Relaxed structures from a DFT study of these cases:
- S in place of one Mo atom 1.1 Å below the Si-terminated tetragonal MoSi2(112) surface
- S in place of one Mo atom 3.1 Å below the Si-terminated tetragonal MoSi2(112) surface
- S in place of one Mo atom 5.0 Å below the Si-terminated tetragonal MoSi2(112) surface

They can include metastable forms, forms that only their symmetry keeps from distorting, and reference structures, such as a clean host or a free molecule. Many lattices were held, and may come from another functional. Learned potentials proposed many of the starting structures, and made any amorphous part.

A slab (19 Mo, 1 S and 48 Si atoms), relaxed in rev-vdW-DF2 with the first 20 atoms held:
68
Lattice="9.0932 0 0 -4.5466 9.0856 0 0 0 24" pbc="T T F"
Si 2.273 3.452 5.5
Si 6.82 3.452 5.5
Si -2.273 7.995 5.5
Si 2.273 7.995 5.5
Si 0 2.289 6.172
Si 4.546 2.289 6.172
Si 0 6.832 6.172
Si 4.546 6.832 6.172
Mo 2.273 1.168 6.82
Mo 6.82 1.168 6.82
Mo -2.273 5.711 6.82
Mo 2.273 5.711 6.82
Si 0 0.047 7.468
Si 4.546 0.047 7.468
Si 0 4.59 7.468
Si 4.546 4.59 7.468
Si 2.273 3.426 8.141
Si 6.82 3.426 8.141
Si -2.273 7.969 8.141
Si 2.273 7.969 8.141
Mo 0.003 2.295 8.805
Mo 4.543 2.292 8.81
Mo 0 6.837 8.8
Mo 4.548 6.837 8.803
Si 2.271 1.159 9.4
Si 6.82 1.166 9.406
Si -2.276 5.702 9.417
Si 2.276 5.708 9.402
Si -0.003 0.006 10.104
Si 4.553 0.007 10.1
Si -0.003 4.544 10.098
Si 4.551 4.549 10.1
Mo 2.27 3.423 10.772
Mo 6.82 3.421 10.765
Mo -2.278 7.96 10.759
Mo 2.278 7.973 10.762
Si -0.01 2.288 11.418
Si 4.548 2.292 11.421
Si 0.001 6.828 11.371
Si 4.543 6.839 11.42
Si 2.269 1.145 12.082
Si 6.818 1.163 12.105
Si -2.28 5.673 12.128
Si 2.278 5.699 12.082
Mo 0.004 4.57 12.727
Mo 4.531 4.552 12.718
Mo 0.004 0.012 12.755
Mo -0.002 9.069 12.752
Si -2.224 7.986 13.239
Si 2.246 3.399 13.332
Si 2.262 7.96 13.337
Si 6.815 3.488 13.351
Si 0.048 6.778 14.013
Si -0.011 2.266 14.096
Si 4.535 2.355 14.123
Si 4.556 6.717 14.132
Mo 2.247 1.103 14.636
Mo 6.793 1.12 14.646
Mo 2.296 5.64 14.636
Si -0.029 4.535 15.335
Si -0.036 0.183 15.426
Si 4.526 0.27 15.375
Si 4.652 4.555 15.39
Si -2.749 7.604 15.463
Si 2.49 3.303 15.793
Si 6.896 3.374 15.784
Si 2.549 7.854 15.779
S -0.764 6.751 16.197

A slab (19 Mo, 1 S and 48 Si atoms), relaxed in rev-vdW-DF2 with the first 20 atoms held:
68
Lattice="9.0932 0 0 -4.5466 9.0856 0 0 0 24" pbc="T T F"
Si 2.273 3.452 5.5
Si 6.82 3.452 5.5
Si -2.273 7.995 5.5
Si 2.273 7.995 5.5
Si 0 2.289 6.172
Si 4.546 2.289 6.172
Si 0 6.832 6.172
Si 4.546 6.832 6.172
Mo 2.273 1.168 6.82
Mo 6.82 1.168 6.82
Mo -2.273 5.711 6.82
Mo 2.273 5.711 6.82
Si 0 0.047 7.468
Si 4.546 0.047 7.468
Si 0 4.59 7.468
Si 4.546 4.59 7.468
Si 2.273 3.426 8.141
Si 6.82 3.426 8.141
Si -2.273 7.969 8.141
Si 2.273 7.969 8.141
Mo 0.005 2.293 8.806
Mo 4.542 2.294 8.804
Mo -0.001 6.839 8.799
Mo 4.547 6.836 8.802
Si 2.275 1.161 9.402
Si 6.818 1.165 9.4
Si -2.271 5.703 9.415
Si 2.271 5.708 9.402
Si 4.547 0.007 10.098
Si 9.085 0.01 10.092
Si -0.001 4.548 10.095
Si 4.552 4.546 10.111
Mo 2.284 3.429 10.777
Mo 6.817 3.421 10.758
Mo -2.272 7.953 10.766
Mo 2.266 7.97 10.758
Si -0.002 2.299 11.422
Si 4.552 2.292 11.41
Si 0 6.829 11.416
Si 4.542 6.835 11.385
Si 2.266 1.154 12.088
Si 6.818 1.164 12.086
Si -2.254 5.66 12.098
Si 2.276 5.694 12.091
Mo 4.529 0.006 12.726
Mo 9.088 0.009 12.705
Mo 0.02 4.554 12.705
Mo 4.561 4.58 12.769
Si 2.299 3.404 13.349
Si 6.85 3.469 13.349
Si -2.317 7.986 13.26
Si 2.2 7.963 13.334
Si 4.41 6.874 13.981
Si 4.55 2.261 14.075
Si 0.02 6.732 14.136
Si -0.001 2.286 14.157
Mo 2.276 1.095 14.641
Mo 6.835 1.12 14.615
Mo 2.269 5.628 14.667
Si -0.157 4.528 15.327
Si 0.042 0.086 15.368
Si 4.598 0.16 15.35
Si 4.772 4.816 15.431
Si -1.8 7.585 15.498
Si 1.968 3.277 15.782
Si 6.724 3.346 15.787
Si 2.598 7.858 15.784
S -3.173 6.423 16.698

A slab (19 Mo, 1 S and 48 Si atoms), relaxed in rev-vdW-DF2 with the first 20 atoms held:
68
Lattice="9.0932 0 0 -4.5466 9.0856 0 0 0 24" pbc="T T F"
Si 2.273 3.452 5.5
Si 6.82 3.452 5.5
Si -2.273 7.995 5.5
Si 2.273 7.995 5.5
Si 0 2.289 6.172
Si 4.546 2.289 6.172
Si 0 6.832 6.172
Si 4.546 6.832 6.172
Mo 2.273 1.168 6.82
Mo 6.82 1.168 6.82
Mo -2.273 5.711 6.82
Mo 2.273 5.711 6.82
Si 0 0.047 7.468
Si 4.546 0.047 7.468
Si 0 4.59 7.468
Si 4.546 4.59 7.468
Si 2.273 3.426 8.141
Si 6.82 3.426 8.141
Si -2.273 7.969 8.141
Si 2.273 7.969 8.141
Mo 0.003 2.294 8.799
Mo 4.544 2.293 8.798
Mo -0.004 6.835 8.797
Mo 4.55 6.837 8.791
Si 2.272 1.159 9.398
Si 6.821 1.166 9.405
Si -2.274 5.701 9.417
Si 2.273 5.711 9.4
Si 4.552 0.003 10.095
Si 9.087 0.009 10.094
Si -0.003 4.549 10.109
Si 4.549 4.549 10.094
Mo 2.273 7.966 10.744
Mo 2.265 3.427 10.758
Mo 6.825 3.422 10.764
Mo -2.274 7.949 10.76
Si -0.008 2.303 11.437
Si 4.553 2.291 11.413
Si 0.005 6.83 11.429
Si 4.54 6.835 11.415
Si 2.271 1.146 12.057
Si 6.824 1.169 12.106
Si -2.286 5.657 12.11
Si 2.286 5.691 12.081
Mo -0.001 0.015 12.694
Mo 4.555 0.007 12.7
Mo 4.525 4.543 12.702
Mo 0.004 4.571 12.765
Si -2.268 8.004 13.246
Si 2.267 3.379 13.32
Si 2.282 7.943 13.307
Si 6.836 3.505 13.392
Si 4.537 2.242 14.084
Si 4.608 6.786 14.124
Si -0.009 2.263 14.185
Si 0.006 6.79 14.16
Mo 2.282 1.069 14.594
Mo 2.334 5.665 14.634
Mo 6.821 1.122 14.651
Si 0.056 0.022 15.311
Si 4.517 4.509 15.332
Si -0.05 9.075 15.311
Si 0.282 4.423 15.396
Si -2.285 7.473 15.547
Si 2.408 3.248 15.809
Si 6.525 3.347 15.849
Si 2.312 7.902 15.756
S -1.154 4.576 16.993

A slab (19 Mo, 1 S and 48 Si atoms), relaxed in rev-vdW-DF2 with the first 20 atoms held:
68
Lattice="9.0932 0 0 -4.5466 9.0856 0 0 0 24" pbc="T T F"
Si 2.273 3.452 5.5
Si 6.82 3.452 5.5
Si -2.273 7.995 5.5
Si 2.273 7.995 5.5
Si 0 2.289 6.172
Si 4.546 2.289 6.172
Si 0 6.832 6.172
Si 4.546 6.832 6.172
Mo 2.273 1.168 6.82
Mo 6.82 1.168 6.82
Mo -2.273 5.711 6.82
Mo 2.273 5.711 6.82
Si 0 0.047 7.468
Si 4.546 0.047 7.468
Si 0 4.59 7.468
Si 4.546 4.59 7.468
Si 2.273 3.426 8.141
Si 6.82 3.426 8.141
Si -2.273 7.969 8.141
Si 2.273 7.969 8.141
Mo 0.001 2.297 8.8
Mo 4.547 2.298 8.795
Mo -0.002 6.837 8.817
Mo 4.551 6.829 8.776
Si 2.274 1.157 9.404
Si 6.822 1.158 9.387
Si -2.275 5.701 9.402
Si 2.279 5.697 9.402
Si 4.544 0.024 10.102
Si 0.001 4.533 10.112
Si 4.55 4.544 10.097
Si 0 0.012 10.192
Mo 2.268 7.952 10.73
Mo 2.282 3.423 10.762
Mo 6.819 3.42 10.764
Mo -2.27 7.963 10.757
Si 4.561 6.826 11.325
Si 0.01 2.303 11.431
Si 4.525 2.309 11.44
Si 0.005 6.824 11.427
Si 6.803 1.147 12.02
Si 2.16 1.104 12.112
Si -2.282 5.7 12.099
Si 2.301 5.673 12.079
Mo 4.583 0.009 12.711
Mo 0.008 4.549 12.728
Mo 4.554 4.603 12.744
Si 2.269 3.392 13.343
Si 6.849 3.394 13.34
Si 2.098 7.814 13.332
Si -2.148 7.982 13.304
S 4.113 8.772 13.5
Si 4.575 2.264 14.131
Si -0.043 6.811 14.224
Si 0.038 2.423 14.388
Mo 6.871 1.073 14.62
Mo -2.29 5.657 14.644
Si 4.482 6.687 14.577
Mo 2.329 1.129 14.659
Mo 2.255 5.621 14.689
Si 4.514 0.086 15.342
Si 4.545 4.413 15.358
Si -0.027 4.57 15.386
Si -0.017 0.176 15.694
Si -2.563 7.884 15.796
Si 2.263 3.318 15.903
Si 6.78 3.303 15.883
Si 1.846 7.806 15.94

A slab (19 Mo, 1 S and 48 Si atoms), relaxed in rev-vdW-DF2 with the first 20 atoms held:
68
Lattice="9.0932 0 0 -4.5466 9.0856 0 0 0 24" pbc="T T F"
Si 2.273 3.452 5.5
Si 6.82 3.452 5.5
Si -2.273 7.995 5.5
Si 2.273 7.995 5.5
Si 0 2.289 6.172
Si 4.546 2.289 6.172
Si 0 6.832 6.172
Si 4.546 6.832 6.172
Mo 2.273 1.168 6.82
Mo 6.82 1.168 6.82
Mo -2.273 5.711 6.82
Mo 2.273 5.711 6.82
Si 0 0.047 7.468
Si 4.546 0.047 7.468
Si 0 4.59 7.468
Si 4.546 4.59 7.468
Si 2.273 3.426 8.141
Si 6.82 3.426 8.141
Si -2.273 7.969 8.141
Si 2.273 7.969 8.141
Mo -0.001 2.281 8.85
Mo 4.547 2.302 8.801
Mo 0.001 6.846 8.823
Mo 4.547 6.834 8.785
Si 2.275 1.157 9.388
Si 6.817 1.157 9.388
Si -2.284 5.707 9.403
Si 2.285 5.707 9.403
Si 4.547 0.017 10.094
Si 0 4.588 10.11
Si 4.547 4.583 10.112
Si 4.546 9.05 10.089
Mo 2.271 3.411 10.76
Mo 6.822 3.411 10.76
Mo -2.275 7.969 10.758
Mo 2.275 7.969 10.758
Si 4.546 2.315 11.412
Si -0.001 2.434 11.441
Si -0.001 6.846 11.468
Si 4.547 6.963 11.495
Si 2.367 1.134 12.015
Si 6.724 1.134 12.016
Si -2.274 5.678 12.079
Si 2.274 5.679 12.078
Mo 4.545 0.036 12.692
Mo 4.547 4.556 12.695
Mo -0.001 4.587 12.75
S -0.001 0.774 13.166
Si -2.11 7.921 13.298
Si 2.109 7.921 13.3
Si 2.238 3.422 13.356
Si 6.855 3.421 13.353
Si 4.547 6.729 14
Si 4.546 2.287 14.169
Si -0.001 6.939 14.408
Si 0.001 2.543 14.521
Mo 2.22 1.138 14.568
Mo 6.87 1.137 14.57
Mo 2.288 5.655 14.649
Mo -2.287 5.652 14.655
Si 4.545 4.553 15.278
Si 4.545 0.089 15.365
Si 0.003 4.72 15.434
Si -3.025 7.912 15.58
Si 3.023 7.91 15.584
Si 2.381 3.349 15.892
Si 6.709 3.347 15.887
Si -0.001 0.61 16.31

A slab (19 Mo, 1 S and 48 Si atoms), relaxed in rev-vdW-DF2 with the first 20 atoms held:
68
Lattice="9.0932 0 0 -4.5466 9.0856 0 0 0 24" pbc="T T F"
Si 2.273 3.452 5.5
Si 6.82 3.452 5.5
Si -2.273 7.995 5.5
Si 2.273 7.995 5.5
Si 0 2.289 6.172
Si 4.546 2.289 6.172
Si 0 6.832 6.172
Si 4.546 6.832 6.172
Mo 2.273 1.168 6.82
Mo 6.82 1.168 6.82
Mo -2.273 5.711 6.82
Mo 2.273 5.711 6.82
Si 0 0.047 7.468
Si 4.546 0.047 7.468
Si 0 4.59 7.468
Si 4.546 4.59 7.468
Si 2.273 3.426 8.141
Si 6.82 3.426 8.141
Si -2.273 7.969 8.141
Si 2.273 7.969 8.141
Mo 0.022 2.293 8.812
Mo 4.573 2.294 8.807
Mo -0.02 6.83 8.784
Mo 4.533 6.84 8.854
Si 2.205 5.562 9.315
Si 2.333 1.152 9.404
Si 6.843 1.166 9.407
Si -2.254 5.703 9.427
Si 0.101 0.089 10.135
Si 4.598 4.528 10.116
Si 0.018 4.559 10.108
Si 0.142 9.051 10.122
Mo 2.32 3.41 10.742
S 2.762 7.238 10.71
Mo 6.866 3.418 10.756
Mo -2.256 7.964 10.764
Si -0.03 6.887 11.443
Si 0.049 2.319 11.47
Si 4.596 2.284 11.454
Si 4.771 6.831 11.643
Si 2.342 1.134 12.084
Si 6.885 1.089 12.079
Si -2.169 5.646 12.118
Si 2.37 5.507 12.17
Mo 4.612 0.005 12.72
Mo 4.638 4.531 12.743
Mo 0.084 4.583 12.704
Mo 0.075 0.051 12.764
Si 6.888 3.372 13.332
Si 2.356 3.352 13.392
Si -2.203 7.941 13.36
Si 2.325 8.012 13.405
Si 0.074 2.3 14.247
Si 4.622 2.296 14.251
Si 0.062 6.847 14.282
Si 4.622 6.848 14.315
Mo 2.345 1.1 14.649
Mo 2.342 5.673 14.629
Mo 6.889 1.145 14.682
Mo -2.202 5.649 14.672
Si 4.629 0.004 15.34
Si 0.106 4.541 15.323
Si 0.069 0.011 15.369
Si 4.612 4.538 15.351
Si 6.964 3.352 15.841
Si 2.399 3.345 15.92
Si -2.177 7.881 15.88
Si 2.368 7.888 15.895

A slab (19 Mo, 1 S and 48 Si atoms), relaxed in rev-vdW-DF2 with the first 20 atoms held:
68
Lattice="9.0932 0 0 -4.5466 9.0856 0 0 0 24" pbc="T T F"
Si 2.273 3.452 5.5
Si 6.82 3.452 5.5
Si -2.273 7.995 5.5
Si 2.273 7.995 5.5
Si 0 2.289 6.172
Si 4.546 2.289 6.172
Si 0 6.832 6.172
Si 4.546 6.832 6.172
Mo 2.273 1.168 6.82
Mo 6.82 1.168 6.82
Mo -2.273 5.711 6.82
Mo 2.273 5.711 6.82
Si 0 0.047 7.468
Si 4.546 0.047 7.468
Si 0 4.59 7.468
Si 4.546 4.59 7.468
Si 2.273 3.426 8.141
Si 6.82 3.426 8.141
Si -2.273 7.969 8.141
Si 2.273 7.969 8.141
Mo -0.025 2.294 8.807
Mo 4.524 2.292 8.813
Mo 4.566 6.831 8.784
Mo 0.015 6.84 8.855
Si 2.342 5.561 9.316
Si 2.214 1.151 9.403
Si 6.797 1.166 9.407
Si -2.293 5.702 9.426
Si 4.445 0.089 10.135
Si -0.052 4.528 10.118
Si 4.527 4.558 10.106
Si 4.404 9.05 10.122
Mo 2.227 3.408 10.742
S 1.785 7.239 10.711
Mo 6.772 3.418 10.757
Mo -2.291 7.962 10.763
Si 4.578 6.886 11.447
Si -0.05 2.284 11.454
Si 4.498 2.319 11.47
Si -0.225 6.829 11.641
Si 2.204 1.132 12.084
Si 6.754 1.087 12.078
Si -2.378 5.644 12.118
Si 2.178 5.507 12.17
Mo 9.027 0.004 12.721
Mo -0.092 4.531 12.743
Mo 4.461 4.582 12.706
Mo 4.471 0.049 12.762
Si 6.752 3.37 13.332
Si 2.187 3.349 13.39
Si -2.343 7.94 13.36
Si 2.216 8.009 13.41
Si -0.082 2.293 14.25
Si 4.466 2.296 14.242
Si -0.083 6.845 14.316
Si 4.479 6.848 14.277
Mo 2.198 1.098 14.649
Mo 2.2 5.669 14.631
Mo 6.747 1.14 14.681
Mo -2.349 5.644 14.671
Si 8.992 0.005 15.343
Si 4.421 4.546 15.323
Si 4.46 0.009 15.367
Si -0.088 4.536 15.353
Si 6.589 3.341 15.837
Si 2.087 3.339 15.917
Si -2.449 7.873 15.88
Si 2.12 7.882 15.899
